Relaxed structures from a DFT study of As on Ta's site in Ta2O5 (C2/c)

They can include metastable forms and reference structures, such as a clean host or a free molecule. Learned potentials proposed many of the starting structures, and made any amorphous part.

A periodic cell (AsO50Ta19, charge +2), relaxed in r2SCAN:
70
Lattice="6.4114 -7.3006 0.0282 -7.7548 -2.4335 5.341 -5.068 -7.3006 -5.3974" pbc="T T T"
Ta -0.737 -13.381 -4.14
O 1.091 -13.853 -4.035
Ta -3.613 -10.966 -3.992
As -3.741 -5.709 -3.983
O -3.047 -7.361 -3.597
O -1.758 -14.955 -3.378
O -1.795 -10.028 -3.361
O 2.093 -11.827 -2.862
O -4.364 -9.544 -2.84
O -0.792 -12.412 -2.57
O -7.197 -10.034 -2.57
O -0.645 -7.531 -2.554
O -3.169 -7.145 -2.117
O -3.286 -11.832 -2.035
O 3.161 -9.398 -1.975
Ta -7.893 -8.518 -1.476
Ta -1.345 -6.027 -1.476
O -6.068 -12.675 -1.382
Ta -1.423 -10.951 -1.433
O 0.389 -5.305 -1.355
Ta -4.277 -13.35 -1.288
O 0.353 -10.233 -1.332
O -6.11 -7.862 -1.325
Ta 2.167 -6.059 -1.275
Ta 2.128 -10.912 -1.167
Ta -4.389 -8.698 -1.228
O -2.453 -14.253 -0.718
O -8.914 -11.775 -0.719
O -2.484 -9.437 -0.681
O 3.991 -6.942 -0.684
O -2.452 -4.542 -0.715
O -4.95 -14.974 -0.215
O -5.029 -10.132 -0.167
O 1.462 -7.552 -0.166
O -4.959 -5.192 -0.237
O 1.492 -2.57 -0.088
O -7.891 -14.274 0.077
O -1.448 -11.914 0.139
O -8.122 -9.484 0.122
O -1.457 -7.034 0.069
O -1.43 -2.159 0.148
O -3.951 -7.681 0.577
O -3.951 -2.785 0.63
O -3.958 -12.559 0.663
O 2.481 -5.189 0.667
Ta -2.068 -8.536 1.208
Ta -8.504 -6.108 1.21
Ta -2.083 -3.684 1.245
Ta -8.389 -11.029 1.279
O -0.31 -9.235 1.316
O -6.75 -6.868 1.28
Ta -4.962 -6.186 1.325
O -0.315 -4.391 1.29
O -6.688 -11.732 1.368
Ta 1.455 -8.485 1.414
Ta -4.881 -11.005 1.489
O -3.107 -10.088 1.974
O -9.661 -7.593 1.957
O -3.175 -5.198 1.954
O -5.744 -4.622 2.348
O -5.614 -9.464 2.497
O 0.776 -7.036 2.543
O -2.136 -7.543 2.768
O -8.508 -5.137 2.781
O -4.636 -6.929 3.296
O -4.646 -2.127 3.309
Ta -2.78 -6.048 3.893
Ta -5.616 -3.729 3.885
Ta -2.715 -10.93 3.952
O -0.95 -10.233 4.032

A periodic cell (AsO120Ta47, charge +2), relaxed in r2SCAN:
168
Lattice="-12.8228 0 -0.0563 -3.7247 7.3006 -10.7666 -3.7247 -7.3006 -10.7666" pbc="T T T"
O -7.705 0.756 -20.188
O -18.259 -0.037 -19.774
O -10.54 -0.357 -19.549
O -13.067 0.267 -19.041
O -15.862 -0.239 -18.731
O -18.38 0.171 -18.305
O -12.064 -2.09 -18.164
Ta -16.568 1.276 -17.652
Ta -10.23 -1.232 -17.577
O -8.467 -0.497 -17.493
Ta -13.049 1.208 -17.465
O -14.824 1.976 -17.532
Ta -6.776 -1.37 -17.322
O -17.699 -2.137 -16.863
O -11.244 0.333 -16.858
O -17.675 2.759 -16.899
O -7.438 -2.803 -16.281
O -13.766 -0.276 -16.345
O -7.36 2.153 -16.323
O -16.682 0.266 -16.117
O -10.235 -2.189 -16.004
O -10.253 2.7 -16.021
O -12.759 -2.786 -15.481
O -6.349 -0.348 -15.529
O -12.74 2.05 -15.505
Ta -17.326 -1.236 -14.962
Ta -10.938 -3.681 -14.893
O -15.552 -1.932 -14.864
Ta -10.889 1.188 -14.903
O -15.542 2.881 -14.876
Ta -17.299 3.617 -14.937
O -9.165 -4.413 -14.763
Ta -13.776 -1.226 -14.769
O -9.126 0.48 -14.812
Ta -13.749 3.56 -14.816
Ta -7.352 1.205 -14.736
Ta -7.394 -3.732 -14.646
O -11.927 -0.352 -14.173
O -5.527 2.086 -14.165
O -11.98 4.532 -14.17
O -5.538 -2.769 -14.149
O -14.55 5.106 -13.767
O -14.449 -4.615 -13.619
O -8.045 -2.172 -13.613
O -14.436 0.274 -13.649
O -8.036 2.707 -13.634
O -17.347 -5.131 -13.358
O -17.332 -0.259 -13.399
O -17.328 4.586 -13.374
O -10.937 -2.712 -13.328
O -10.939 2.175 -13.341
O -7.034 -4.523 -12.765
O -13.443 -2.09 -12.809
O -7.017 0.342 -12.804
O -13.453 2.806 -12.819
O -7.014 5.209 -12.778
Ta -11.625 -6.083 -12.215
Ta -5.159 -3.598 -12.209
Ta -11.582 -1.181 -12.233
Ta -5.176 1.23 -12.204
O -16.224 1.948 -12.178
Ta -11.602 3.676 -12.235
Ta -14.45 6.009 -12.238
Ta -5.163 6.099 -12.191
O -9.845 -5.43 -12.055
Ta -14.417 -3.618 -12.069
O -16.204 -2.932 -12.145
O -9.814 -0.489 -12.135
Ta -14.453 1.238 -12.077
Ta -8.039 3.659 -12.055
O -9.822 4.369 -12.138
Ta -8.035 -6.076 -12.003
Ta -8.031 -1.196 -12.044
O -12.599 -4.509 -11.491
O -6.199 -2.069 -11.472
O -12.604 0.361 -11.497
O -6.194 2.774 -11.473
O -12.65 5.252 -11.451
O -15.087 -5.239 -10.986
O -15.114 -0.258 -10.953
O -8.707 -2.704 -10.932
O -8.703 2.167 -10.932
O -15.075 4.738 -10.873
O -8.69 6.996 -10.932
O -11.617 -2.143 -10.651
O -11.606 2.725 -10.661
O -11.859 -7.05 -10.62
O -5.21 -4.536 -10.627
O -5.181 0.27 -10.636
O -5.169 5.135 -10.622
O -7.685 -5.213 -10.088
O -14.127 -2.794 -10.125
O -7.693 -0.343 -10.102
O -14.101 2.112 -10.14
O -7.662 4.503 -10.103
Ta -12.259 1.197 -9.551
Ta -5.808 -6.059 -9.521
Ta -12.26 -3.637 -9.548
Ta -5.854 -1.232 -9.512
O -10.485 0.504 -9.455
O -4.046 2.917 -9.46
Ta -5.829 3.61 -9.521
Ta -12.106 5.995 -9.47
As -15.232 -5.698 -9.385
O -10.497 -4.372 -9.445
Ta -8.713 -3.66 -9.357
O -4.076 -1.933 -9.423
Ta -15.128 -1.224 -9.383
Ta -8.703 1.202 -9.36
Ta -15.106 3.636 -9.376
O -10.395 5.313 -9.418
Ta -8.586 6.068 -9.349
O -13.396 -5.143 -8.793
O -6.872 -2.774 -8.772
O -13.279 -0.34 -8.805
O -6.859 2.082 -8.774
O -13.268 4.565 -8.78
O -2.996 -4.529 -8.234
O -9.379 -2.159 -8.247
O -2.971 0.269 -8.206
O -9.366 2.705 -8.239
O -3.016 5.068 -8.171
O -12.259 -2.691 -7.97
O -12.263 2.169 -7.982
O -5.869 -5.122 -7.935
O -5.854 -0.271 -7.939
O -5.841 4.578 -7.944
O -8.358 -4.518 -7.408
O -14.774 -2.08 -7.434
O -8.362 0.345 -7.411
O -14.762 2.772 -7.448
Ta -12.928 -1.188 -6.852
Ta -6.523 -3.628 -6.823
O -11.152 -0.49 -6.75
Ta -6.521 1.229 -6.824
Ta -12.919 3.641 -6.838
O -11.152 4.376 -6.77
O -4.734 -2.923 -6.726
Ta -9.376 -1.196 -6.675
O -4.745 1.935 -6.728
Ta -9.373 3.665 -6.671
Ta -2.959 -3.577 -6.558
Ta -2.967 1.232 -6.637
O -7.537 -2.083 -6.079
O -13.952 0.347 -6.11
O -7.545 2.77 -6.072
O -10.032 -2.733 -5.583
O -10.059 2.168 -5.556
O -3.637 -0.269 -5.513
O -12.943 -2.179 -5.294
O -12.921 2.687 -5.27
O -6.534 0.273 -5.243
O -2.63 -2.786 -4.714
O -9.045 -0.347 -4.72
O -2.625 2.079 -4.68
Ta -13.611 1.192 -4.155
Ta -7.202 -1.226 -4.139
O -11.837 0.478 -4.068
O -5.425 -1.932 -4.036
Ta -10.071 1.199 -3.996
Ta -3.655 -1.212 -3.931
O -1.801 -0.355 -3.368
O -8.226 2.063 -3.36
O -4.312 0.282 -2.828
O -7.222 -0.29 -2.541
O -9.746 0.304 -2.039
O -12.478 -0.516 -1.392
O -2.455 0.352 -0.679

A periodic cell (AsO50Ta19, charge +2), relaxed in HSE06:
70
Lattice="6.4114 -7.3006 0.0282 -7.7548 -2.4335 5.341 -5.068 -7.3006 -5.3974" pbc="T T T"
Ta -0.737 -13.404 -4.142
O -5.309 -6.718 -4.025
As -3.654 -6.289 -3.989
Ta -3.615 -11.001 -3.95
O -1.781 -14.939 -3.365
O -1.789 -10.054 -3.363
O -3.566 -4.645 -3.011
O -4.313 -9.528 -2.823
O -0.835 -7.43 -2.663
O -0.763 -12.452 -2.582
O -7.199 -10.007 -2.582
O -3.363 -6.95 -2.23
O -3.241 -11.881 -1.982
O 3.118 -9.414 -2.006
Ta -1.483 -10.926 -1.54
O 0.405 -10.384 -1.483
Ta -7.855 -8.499 -1.494
O -6.087 -7.83 -1.389
Ta -1.44 -6.076 -1.405
O -6.087 -12.733 -1.312
Ta -4.313 -8.519 -1.309
O 0.317 -5.386 -1.334
Ta 2.11 -6.063 -1.228
Ta -4.348 -13.478 -1.114
Ta 2.17 -10.866 -1.067
O -8.899 -11.804 -0.696
O -2.451 -9.382 -0.732
O 3.956 -6.974 -0.657
O -2.444 -14.261 -0.607
O -2.446 -4.535 -0.631
O -4.971 -9.985 -0.151
O -4.935 -5.19 -0.218
O 1.444 -7.549 -0.1
O 1.467 -2.707 -0.091
O -4.95 -14.99 -0.042
O -7.881 -14.338 0.087
O -7.898 -9.466 0.075
O -1.487 -7.061 0.097
O -1.48 -2.186 0.145
O -1.373 -11.765 0.164
O -3.937 -12.464 0.642
O -3.958 -7.645 0.622
O -4.002 -2.78 0.617
O -10.476 -10.017 0.653
O 2.489 -5.225 0.701
Ta -8.439 -5.89 1.113
Ta -8.504 -10.941 1.175
O -6.768 -11.635 1.334
O -0.35 -9.2 1.333
Ta -2.141 -8.564 1.251
O -6.762 -6.777 1.296
Ta -2.051 -3.7 1.281
Ta -4.986 -10.92 1.419
Ta -4.967 -6.12 1.382
O -0.319 -4.411 1.371
Ta 1.388 -8.443 1.502
O -3.148 -10.081 1.993
O -3.153 -5.197 1.997
O -9.908 -7.434 2.124
O -5.654 -4.615 2.508
O -5.64 -9.468 2.552
O 0.761 -7.035 2.625
O -2.149 -7.55 2.778
O -8.547 -5.134 2.782
O -4.641 -6.964 3.334
O -4.636 -2.113 3.328
Ta -2.795 -10.961 3.948
Ta -2.809 -6.076 3.921
O -1.028 -10.274 4.021
Ta -5.666 -3.656 4.055

A periodic cell (AsO50Ta19, charge +1, net moment 1 μB), relaxed in HSE06:
70
Lattice="6.4114 -7.3006 0.0282 -7.7548 -2.4335 5.341 -5.068 -7.3006 -5.3974" pbc="T T T"
Ta -0.632 -13.427 -4.112
Ta -3.604 -10.966 -3.994
O -5.243 -6.706 -3.979
As -3.546 -6.132 -3.74
O -1.744 -14.935 -3.376
O -1.797 -10.052 -3.362
O 2.189 -11.97 -2.856
O -4.295 -9.496 -2.812
O -0.786 -12.418 -2.584
O -7.194 -10.013 -2.593
O -0.78 -7.546 -2.554
O -3.312 -6.925 -2.106
O -3.295 -11.83 -2.037
O 3.125 -9.417 -2.005
Ta -1.411 -10.924 -1.454
Ta -7.847 -8.528 -1.493
O 0.366 -10.287 -1.358
O -6.084 -7.829 -1.369
Ta -1.38 -6.053 -1.436
Ta -4.232 -13.315 -1.293
O -6.058 -12.772 -1.301
Ta 2.147 -10.982 -1.273
Ta -4.308 -8.532 -1.276
O 0.37 -5.363 -1.336
Ta 2.157 -6.063 -1.211
O -2.538 -14.31 -0.672
O -8.89 -11.8 -0.685
O -2.46 -9.393 -0.702
O -2.444 -4.531 -0.696
O 3.99 -6.961 -0.636
O -4.972 -10.005 -0.149
O 1.464 -7.543 -0.102
O -4.949 -5.139 -0.149
O 1.455 -2.641 -0.102
O -4.989 -15.005 -0.02
O -7.857 -14.346 0.09
O -1.5 -11.936 0.087
O -7.89 -9.465 0.088
O -1.485 -7.041 0.092
O -1.45 -2.168 0.12
O -3.954 -2.78 0.621
O -3.988 -12.532 0.664
O -10.474 -9.907 0.693
O -3.967 -7.631 0.652
O 2.482 -5.188 0.694
Ta -8.522 -10.938 1.221
Ta -8.547 -6.109 1.204
Ta -2.107 -3.674 1.235
O -6.771 -11.623 1.341
O -0.331 -9.19 1.322
Ta -2.119 -8.528 1.25
O -6.764 -6.771 1.304
O -0.329 -4.344 1.335
Ta -4.973 -10.952 1.423
Ta 1.458 -8.537 1.432
Ta -4.976 -6.096 1.413
O -3.136 -10.082 1.978
O -9.611 -7.694 1.964
O -3.135 -5.193 2.007
O -5.605 -9.476 2.572
O 0.79 -7.07 2.613
O -5.644 -4.599 2.563
O -2.141 -7.542 2.789
O -8.562 -5.162 2.764
O -4.62 -2.1 3.329
O -4.617 -6.95 3.352
Ta -2.798 -10.956 3.924
Ta -2.804 -6.057 3.939
O -1.036 -10.249 3.98
Ta -5.671 -3.598 4.089

A periodic cell (AsO50Ta19), relaxed in HSE06:
70
Lattice="6.4114 -7.3006 0.0282 -7.7548 -2.4335 5.341 -5.068 -7.3006 -5.3974" pbc="T T T"
Ta -0.624 -13.429 -4.126
O -5.227 -6.695 -4.033
Ta -3.621 -11.016 -3.946
As -3.54 -6.051 -3.88
O -1.74 -14.942 -3.393
O -1.804 -10.066 -3.361
O 2.187 -11.956 -2.849
O -4.297 -9.509 -2.808
O -0.771 -12.44 -2.591
O -7.193 -10.009 -2.605
O -0.785 -7.547 -2.562
O -3.31 -6.905 -2.16
O -3.296 -11.883 -2.007
O 3.114 -9.404 -2.007
Ta -1.472 -10.971 -1.462
Ta -7.85 -8.516 -1.481
Ta -1.417 -6.049 -1.452
O 0.328 -10.313 -1.381
O -6.074 -7.829 -1.39
O -6.083 -12.715 -1.348
Ta 2.113 -10.972 -1.29
Ta -4.288 -8.491 -1.308
O 0.351 -5.377 -1.348
Ta -4.329 -13.473 -1.186
Ta 2.141 -6.062 -1.217
O -2.441 -14.275 -0.682
O -8.891 -11.807 -0.692
O -2.462 -9.39 -0.71
O -2.457 -4.527 -0.708
O 3.985 -6.96 -0.648
O -4.964 -9.967 -0.147
O 1.461 -7.551 -0.108
O -4.957 -5.132 -0.148
O 1.463 -2.671 -0.066
O -4.944 -14.905 -0.029
O -7.867 -14.337 0.08
O -1.47 -11.909 0.126
O -7.88 -9.468 0.085
O -1.495 -7.036 0.075
O -1.459 -2.164 0.116
O -3.962 -7.617 0.639
O -3.963 -2.78 0.622
O -3.963 -12.496 0.674
O -10.44 -9.958 0.689
O 2.486 -5.211 0.694
Ta -8.559 -10.94 1.223
Ta -2.126 -8.531 1.239
Ta -8.531 -6.098 1.195
Ta -2.123 -3.663 1.231
O -6.778 -11.61 1.318
O -0.337 -9.183 1.319
O -6.756 -6.775 1.315
O -0.347 -4.355 1.319
Ta -4.99 -10.943 1.396
Ta 1.456 -8.528 1.44
Ta -4.976 -6.083 1.416
O -9.598 -7.68 1.932
O -3.131 -10.07 1.981
O -3.146 -5.19 1.998
O -5.605 -9.472 2.567
O 0.789 -7.083 2.611
O -5.645 -4.607 2.58
O -2.14 -7.537 2.776
O -8.558 -5.164 2.774
O -4.624 -6.956 3.347
O -4.617 -2.112 3.338
Ta -2.808 -10.962 3.913
Ta -2.8 -6.051 3.932
O -1.038 -10.26 3.995
Ta -5.677 -3.613 4.124

A periodic cell (AsO50Ta19, charge -1, net moment 1 μB), relaxed in HSE06:
70
Lattice="6.4114 -7.3006 0.0282 -7.7548 -2.4335 5.341 -5.068 -7.3006 -5.3974" pbc="T T T"
Ta -0.743 -13.404 -4.137
O -5.351 -6.701 -4.087
Ta -3.625 -10.97 -3.958
As -3.75 -5.912 -3.964
O -1.768 -14.939 -3.387
O -1.793 -10.085 -3.383
O 2.112 -11.896 -2.86
O -4.275 -9.484 -2.821
O -0.788 -12.432 -2.585
O -7.193 -9.991 -2.622
O -0.804 -7.565 -2.583
O -3.288 -11.852 -2.011
O 3.127 -9.416 -1.993
O -3.282 -6.969 -1.878
Ta -7.845 -8.507 -1.476
Ta -1.479 -6.096 -1.457
O -6.064 -12.691 -1.372
Ta -1.456 -10.953 -1.442
O 0.345 -10.282 -1.359
O -6.076 -7.812 -1.392
Ta -4.29 -8.485 -1.278
O 0.332 -5.408 -1.334
Ta -4.296 -13.402 -1.227
Ta 2.117 -10.953 -1.249
Ta 2.099 -6.056 -1.233
O -8.841 -11.849 -0.754
O -2.46 -14.276 -0.676
O -2.451 -9.406 -0.69
O 3.966 -6.959 -0.655
O -2.459 -4.52 -0.697
O -4.942 -5.139 -0.154
O -5.032 -14.85 -0.107
O -4.953 -9.988 -0.127
O 1.467 -7.561 -0.101
O 1.451 -2.728 -0.129
O -7.886 -14.328 0.084
O -1.446 -11.908 0.103
O -7.833 -9.467 0.071
O -1.445 -7.036 0.132
O -1.462 -2.167 0.106
O -10.3 -10.16 0.538
O -3.965 -2.781 0.636
O -3.948 -12.508 0.673
O -3.959 -7.654 0.695
O 2.454 -5.214 0.692
Ta -8.59 -10.948 1.186
Ta -2.124 -8.528 1.24
Ta -8.53 -6.112 1.238
Ta -2.111 -3.67 1.228
O -6.763 -11.636 1.285
O -0.333 -9.216 1.334
O -6.739 -6.781 1.311
O -0.338 -4.349 1.337
Ta -5.007 -10.965 1.409
Ta 1.439 -8.54 1.446
Ta -4.974 -6.085 1.428
O -3.13 -10.069 2.004
O -9.479 -7.585 2.022
O -3.106 -5.212 1.981
O -5.629 -9.495 2.569
O 0.794 -7.065 2.606
O -5.595 -4.623 2.554
O -2.114 -7.569 2.799
O -8.513 -5.098 2.767
O -4.618 -6.975 3.344
O -4.612 -2.102 3.325
Ta -2.788 -10.931 3.915
Ta -2.774 -6.067 3.921
O -1.011 -10.248 4.021
Ta -5.649 -3.613 4.132

A periodic cell (AsO50Ta19, charge -2), relaxed in HSE06:
70
Lattice="6.4114 -7.3006 0.0282 -7.7548 -2.4335 5.341 -5.068 -7.3006 -5.3974" pbc="T T T"
O 0.95 -14.006 -4.12
Ta -0.792 -13.376 -4.137
As -3.805 -5.922 -4.007
Ta -3.63 -10.946 -3.949
O -1.786 -14.927 -3.372
O -1.775 -10.088 -3.39
O 2.035 -11.806 -2.883
O -4.255 -9.441 -2.835
O -0.787 -12.429 -2.557
O -7.191 -9.973 -2.616
O -0.797 -7.576 -2.576
O -3.288 -11.826 -2.015
O 3.146 -9.397 -1.989
O -3.255 -6.98 -1.752
Ta -7.848 -8.499 -1.464
Ta -1.494 -6.095 -1.462
O -6.065 -12.636 -1.409
Ta -1.446 -10.946 -1.44
O -6.073 -7.808 -1.381
Ta 2.115 -10.948 -1.274
O 0.34 -10.251 -1.331
Ta -4.285 -8.484 -1.256
O 0.34 -5.419 -1.291
Ta -4.321 -13.403 -1.226
Ta 2.098 -6.049 -1.242
O -8.808 -11.855 -0.795
O -2.467 -14.272 -0.658
O -2.443 -9.402 -0.674
O 3.949 -6.942 -0.667
O -2.46 -4.502 -0.687
O -5.125 -14.789 -0.176
O -4.93 -5.137 -0.169
O -4.94 -9.994 -0.128
O 1.477 -7.571 -0.111
O 1.453 -2.747 -0.149
O -7.911 -14.291 0.097
O -1.419 -11.883 0.113
O -7.811 -9.458 0.082
O -1.458 -2.149 0.107
O -1.407 -7.021 0.173
O -10.229 -10.251 0.49
O -3.932 -12.501 0.677
O -3.955 -7.664 0.721
O 2.426 -5.202 0.689
O -3.958 -2.764 0.661
Ta -8.568 -10.954 1.187
Ta -2.101 -8.504 1.232
Ta -2.12 -3.649 1.226
O -6.732 -11.64 1.273
O -6.722 -6.762 1.301
Ta -8.515 -6.086 1.252
O -0.34 -4.315 1.344
Ta -4.986 -10.959 1.424
O -0.323 -9.22 1.354
Ta 1.444 -8.526 1.448
Ta -4.961 -6.075 1.419
O -3.127 -10.052 2.011
O -3.09 -5.21 1.968
O -9.352 -7.526 2.118
O -5.575 -4.617 2.529
O -5.646 -9.485 2.554
O 0.8 -7.037 2.586
O -2.103 -7.578 2.815
O -8.479 -5.041 2.766
O -4.616 -6.971 3.338
O -4.607 -2.09 3.335
Ta -2.767 -10.9 3.923
Ta -2.753 -6.07 3.916
O -0.986 -10.237 4.036
Ta -5.625 -3.629 4.132

A periodic cell (AsO50Ta19, charge +1, net moment 1 μB), relaxed in HSE06:
70
Lattice="6.4114 -7.3006 0.0282 -7.7548 -2.4335 5.341 -5.068 -7.3006 -5.3974" pbc="T T T"
Ta -0.645 -13.419 -4.132
O -5.233 -6.666 -4.011
Ta -3.613 -11.02 -3.944
As -3.626 -5.901 -3.788
O -1.741 -14.95 -3.366
O -1.786 -10.069 -3.365
O 2.127 -11.862 -2.827
O -4.296 -9.5 -2.825
O -0.779 -12.431 -2.593
O -7.197 -10.025 -2.594
O -0.788 -7.559 -2.586
O -3.344 -6.876 -2.183
O -3.299 -11.873 -2.014
O 3.135 -9.388 -1.986
Ta -1.47 -10.972 -1.454
Ta -7.86 -8.525 -1.487
Ta -1.412 -6.054 -1.472
O -6.082 -12.726 -1.351
O 0.321 -10.28 -1.354
O -6.088 -7.857 -1.359
O 0.352 -5.38 -1.363
Ta -4.287 -8.502 -1.319
Ta -4.323 -13.459 -1.182
Ta 2.108 -10.908 -1.224
Ta 2.144 -6.066 -1.232
O -2.444 -14.283 -0.683
O -8.885 -11.819 -0.694
O -2.472 -9.392 -0.721
O -2.455 -4.531 -0.706
O 3.989 -6.965 -0.644
O -4.964 -9.981 -0.159
O -4.954 -5.136 -0.162
O 1.463 -7.549 -0.108
O -4.947 -14.898 0.002
O 1.488 -2.608 -0.035
O -7.87 -14.34 0.077
O -1.462 -11.914 0.128
O -8.006 -9.494 0.098
O -1.493 -7.049 0.056
O -1.443 -2.168 0.135
O -3.953 -7.639 0.619
O -3.954 -2.775 0.64
O -3.942 -12.499 0.667
O -10.48 -9.902 0.7
O 2.479 -5.205 0.684
Ta -8.441 -11.026 1.24
Ta -2.097 -8.535 1.224
Ta -8.514 -6.101 1.194
Ta -2.111 -3.679 1.236
O -6.706 -11.666 1.342
O -0.323 -9.199 1.317
O -6.752 -6.807 1.295
O -0.331 -4.364 1.312
Ta -4.912 -10.926 1.399
Ta 1.456 -8.508 1.448
Ta -4.962 -6.132 1.371
O -9.64 -7.671 1.938
O -3.114 -10.079 1.974
O -3.153 -5.203 1.988
O -5.677 -4.639 2.508
O -5.602 -9.474 2.553
O 0.787 -7.088 2.624
O -2.135 -7.546 2.763
O -8.553 -5.174 2.774
O -4.626 -6.96 3.332
O -4.632 -2.136 3.337
Ta -2.788 -10.968 3.934
Ta -2.799 -6.066 3.915
O -1.017 -10.275 3.981
Ta -5.663 -3.675 4.024

A periodic cell (AsO50Ta19, charge +2), relaxed in DD-RSH-CAM:
70
Lattice="6.4114 -7.3006 0.0282 -7.7548 -2.4335 5.341 -5.068 -7.3006 -5.3974" pbc="T T T"
Ta -0.743 -13.396 -4.149
O -5.315 -6.686 -4.024
As -3.662 -6.293 -3.977
Ta -3.612 -10.998 -3.94
O -1.783 -14.927 -3.353
O -1.787 -10.042 -3.353
O -3.527 -4.683 -3.013
O -4.304 -9.543 -2.803
O -0.845 -7.423 -2.675
O -0.774 -12.44 -2.603
O -7.216 -9.995 -2.606
O -3.372 -6.965 -2.249
O -3.229 -11.878 -1.994
O 3.118 -9.433 -2.02
Ta -1.487 -10.929 -1.55
O 0.41 -10.417 -1.483
Ta -7.86 -8.505 -1.506
O -6.089 -7.866 -1.39
Ta -1.435 -6.074 -1.42
O -6.088 -12.771 -1.304
Ta -4.31 -8.527 -1.304
O 0.321 -5.413 -1.334
Ta 2.117 -6.071 -1.218
Ta -4.35 -13.497 -1.092
Ta 2.17 -10.865 -1.057
O -8.898 -11.812 -0.686
O -2.456 -9.389 -0.727
O -2.442 -14.263 -0.599
O 3.957 -6.987 -0.648
O -2.45 -4.542 -0.624
O -4.917 -5.18 -0.196
O -4.96 -9.976 -0.132
O 1.455 -7.534 -0.076
O 1.483 -2.695 -0.067
O -4.932 -14.99 -0.022
O -7.897 -14.35 0.066
O -1.382 -11.767 0.149
O -7.922 -9.474 0.056
O -1.515 -7.067 0.07
O -1.495 -2.2 0.124
O -3.939 -12.461 0.632
O -3.965 -7.637 0.615
O -4.011 -2.766 0.606
O -10.485 -10.003 0.652
O 2.49 -5.216 0.693
Ta -8.435 -5.88 1.102
Ta -8.502 -10.933 1.17
Ta -2.15 -8.553 1.237
O -6.768 -11.6 1.333
O -0.356 -9.16 1.332
O -6.755 -6.741 1.295
Ta -2.053 -3.696 1.268
Ta -4.978 -10.914 1.425
Ta -4.958 -6.112 1.392
O -0.32 -4.382 1.37
Ta 1.384 -8.433 1.514
O -3.149 -10.07 1.999
O -3.15 -5.186 2.006
O -9.885 -7.43 2.147
O -5.641 -4.626 2.534
O -5.625 -9.482 2.574
O 0.774 -7.039 2.645
O -2.166 -7.538 2.755
O -8.555 -5.119 2.76
O -4.64 -6.974 3.329
O -4.641 -2.121 3.318
Ta -2.798 -10.97 3.938
Ta -2.813 -6.082 3.913
O -1.03 -10.309 4.024
Ta -5.662 -3.663 4.067

A periodic cell (AsO50Ta19, charge +1, net moment 1 μB), relaxed in DD-RSH-CAM:
70
Lattice="6.4114 -7.3006 0.0282 -7.7548 -2.4335 5.341 -5.068 -7.3006 -5.3974" pbc="T T T"
Ta -0.626 -13.42 -4.119
Ta -3.602 -10.961 -3.984
O -5.228 -6.679 -3.984
As -3.54 -6.131 -3.734
O -1.743 -14.924 -3.371
O -1.793 -10.044 -3.352
O 2.206 -11.992 -2.834
O -4.281 -9.509 -2.79
O -0.794 -12.413 -2.601
O -7.212 -9.999 -2.613
O -0.791 -7.539 -2.57
O -3.314 -6.936 -2.121
O -3.292 -11.838 -2.046
O 3.121 -9.431 -2.012
Ta -1.417 -10.931 -1.464
Ta -7.852 -8.526 -1.503
O 0.367 -10.325 -1.363
O -6.083 -7.862 -1.371
Ta -1.384 -6.059 -1.443
Ta -4.233 -13.312 -1.29
O -6.058 -12.8 -1.304
Ta 2.151 -10.995 -1.267
Ta -4.305 -8.538 -1.266
O 0.372 -5.395 -1.334
Ta 2.163 -6.066 -1.2
O -2.547 -14.318 -0.665
O -8.889 -11.806 -0.677
O -2.459 -9.405 -0.694
O -2.442 -4.542 -0.689
O 3.996 -6.97 -0.626
O -4.959 -9.994 -0.127
O 1.481 -7.531 -0.085
O -4.935 -5.131 -0.128
O 1.47 -2.628 -0.08
O -4.972 -14.98 0.005
O -7.867 -14.354 0.072
O -1.515 -11.949 0.066
O -7.906 -9.472 0.067
O -1.501 -7.05 0.071
O -1.466 -2.179 0.1
O -3.971 -7.62 0.646
O -3.956 -2.773 0.614
O -3.987 -12.517 0.653
O -10.472 -9.902 0.702
O 2.485 -5.176 0.687
Ta -8.53 -10.931 1.218
Ta -2.125 -8.524 1.241
Ta -8.556 -6.107 1.191
Ta -2.114 -3.665 1.227
O -6.773 -11.586 1.339
O -0.331 -9.155 1.321
O -6.769 -6.738 1.304
O -0.329 -4.31 1.334
Ta -4.972 -10.946 1.43
Ta 1.461 -8.528 1.436
Ta -4.977 -6.087 1.425
O -3.133 -10.073 1.989
O -9.617 -7.7 1.966
O -3.136 -5.183 2.012
O -5.586 -9.487 2.594
O 0.805 -7.075 2.63
O -5.631 -4.606 2.586
O -8.583 -5.16 2.744
O -2.156 -7.533 2.769
O -4.614 -6.957 3.35
O -4.621 -2.103 3.322
Ta -2.804 -10.965 3.913
Ta -2.808 -6.061 3.929
O -1.036 -10.287 3.981
Ta -5.666 -3.602 4.097
